Relaxed surfaces of Ho5Tl2Sb2 (Cmce)

Miller indices refer to the conventional cell with roughly a = 15.3 Å, b = 8.0 Å, c = 8.0 Å. A slab's termination, or an adsorbate's site, needn't be the most stable one. Unless it was free, the lattice is the bulk crystal's, which may come from another functional.

A (100) slab (20 Ho, 8 Sb and 8 Tl atoms), relaxed in PBEsol:
36
Lattice="7.9785 0 0 0 7.9516 0 0 0 29.202" pbc="T T F"
Sb 0 0 7.664
Sb 3.989 3.976 7.664
Ho 5.412 1.418 8.663
Ho 1.423 2.558 8.663
Ho 6.555 5.394 8.663
Ho 2.566 6.534 8.663
Ho 0 0 10.796
Tl 2.949 1.03 10.765
Tl 6.938 2.946 10.765
Ho 3.989 3.976 10.796
Tl 1.04 5.006 10.765
Tl 5.03 6.921 10.765
Ho 5.344 1.315 12.893
Ho 1.355 2.661 12.893
Ho 6.624 5.291 12.893
Ho 2.635 6.636 12.893
Sb 0 0 13.885
Sb 3.989 3.976 13.885
Sb 3.989 0 15.317
Sb 0 3.976 15.317
Ho 1.355 1.315 16.309
Ho 5.344 2.661 16.309
Ho 2.635 5.291 16.309
Ho 6.624 6.636 16.309
Ho 3.989 0 18.406
Tl 6.938 1.03 18.437
Tl 2.949 2.946 18.437
Ho 0 3.976 18.406
Tl 5.03 5.006 18.437
Tl 1.04 6.921 18.437
Ho 1.423 1.418 20.539
Ho 5.412 2.558 20.539
Ho 2.566 5.394 20.539
Ho 6.555 6.534 20.539
Sb 3.989 0 21.538
Sb 0 3.976 21.538

A (001) slab (20 Ho, 8 Sb and 8 Tl atoms), relaxed in PBEsol:
36
Lattice="7.9785 0 0 -3.9893 7.6524 0 0 0 29.8944" pbc="T T F"
Tl 4.988 0 7.905
Ho 2.749 2.097 7.952
Ho -1.24 5.555 7.952
Ho 7.86 0 8.825
Sb 0.079 3.037 8.905
Sb 4.068 4.615 8.905
Tl 2.89 0 10.108
Ho 5.401 2.175 10.295
Ho 1.411 5.477 10.295
Ho 1.311 2.091 11.66
Ho -2.678 5.561 11.66
Tl 6.9 0 11.865
Sb 3.949 3.115 12.945
Sb -0.04 4.537 12.945
Ho 3.979 0 12.961
Tl 1.022 0 14.018
Ho 6.599 2.108 14.274
Ho 2.61 5.544 14.274
Ho 2.61 2.108 15.62
Ho -1.379 5.544 15.62
Tl 5.011 0 15.877
Ho 7.968 0 16.934
Sb -0.04 3.115 16.95
Sb 3.949 4.537 16.95
Tl 2.911 0 18.03
Ho 5.3 2.091 18.234
Ho 1.311 5.561 18.234
Ho 1.411 2.175 19.599
Ho -2.578 5.477 19.599
Tl 6.879 0 19.786
Sb 4.068 3.037 20.989
Sb 0.079 4.615 20.989
Ho 3.871 0 21.069
Ho 6.738 2.097 21.942
Ho 2.749 5.555 21.942
Tl 0.999 0 21.989

A (401) slab (30 Ho, 12 Sb and 12 Tl atoms), relaxed in PBEsol with the first 24 atoms held:
54
Lattice="7.9785 0 0 -3.9893 17.6486 0 0 0 26.6341" pbc="T T F"
Tl 5.049 1.205 11.184
Sb 0 8.776 11.381
Ho -2.637 14.597 11.484
Ho 5.341 7.164 11.703
Sb 0 12.984 11.805
Tl 1.06 2.907 12.003
Ho 1.352 15.812 12.068
Ho 3.989 3.847 12.455
Ho 2.637 9.531 12.842
Tl -1.06 4.787 12.907
Sb 3.989 12.359 13.105
Ho 2.637 0.531 13.207
Ho -1.352 10.746 13.427
Sb 3.989 16.567 13.529
Tl 2.929 6.49 13.727
Ho 6.627 1.746 13.792
Ho 0 7.43 14.179
Tl 5.049 8.37 14.631
Ho 1.352 13.114 14.566
Sb 0 15.941 14.829
Ho 1.352 4.113 14.931
Ho -2.637 14.329 15.151
Sb 3.989 2.501 15.253
Tl 1.06 10.072 15.451
Sb -0.011 1.613 7.922
Ho -2.696 16.529 7.867
Ho 5.429 0.023 8.395
Tl -2.818 13.467 8.524
Ho 0.035 14.26 8.972
Ho 2.583 2.427 9.438
Tl 2.895 15.203 9.396
Sb 4.024 5.129 9.629
Ho -1.504 11.067 9.938
Ho 6.578 3.49 9.964
Sb 4.011 9.432 10.232
Tl -1.017 16.941 10.27
Ho 2.718 12.205 10.358
Ho 0.003 0.235 10.781
Ho 1.516 6.069 11.129
Ho 5.506 5.207 15.505
Ho 3.992 11.042 15.853
Ho 2.719 16.721 16.277
Sb 0.021 1.845 16.402
Tl -1.017 11.985 16.364
Ho 2.485 0.21 16.696
Ho 2.589 7.787 16.67
Sb 0.035 6.148 17.006
Ho -1.407 8.85 17.196
Tl 2.895 13.723 17.238
Ho 0.034 14.666 17.662
Tl -2.818 15.459 18.111
Ho 1.44 11.254 18.239
Sb 3.979 9.664 18.712
Ho -2.696 12.397 18.766
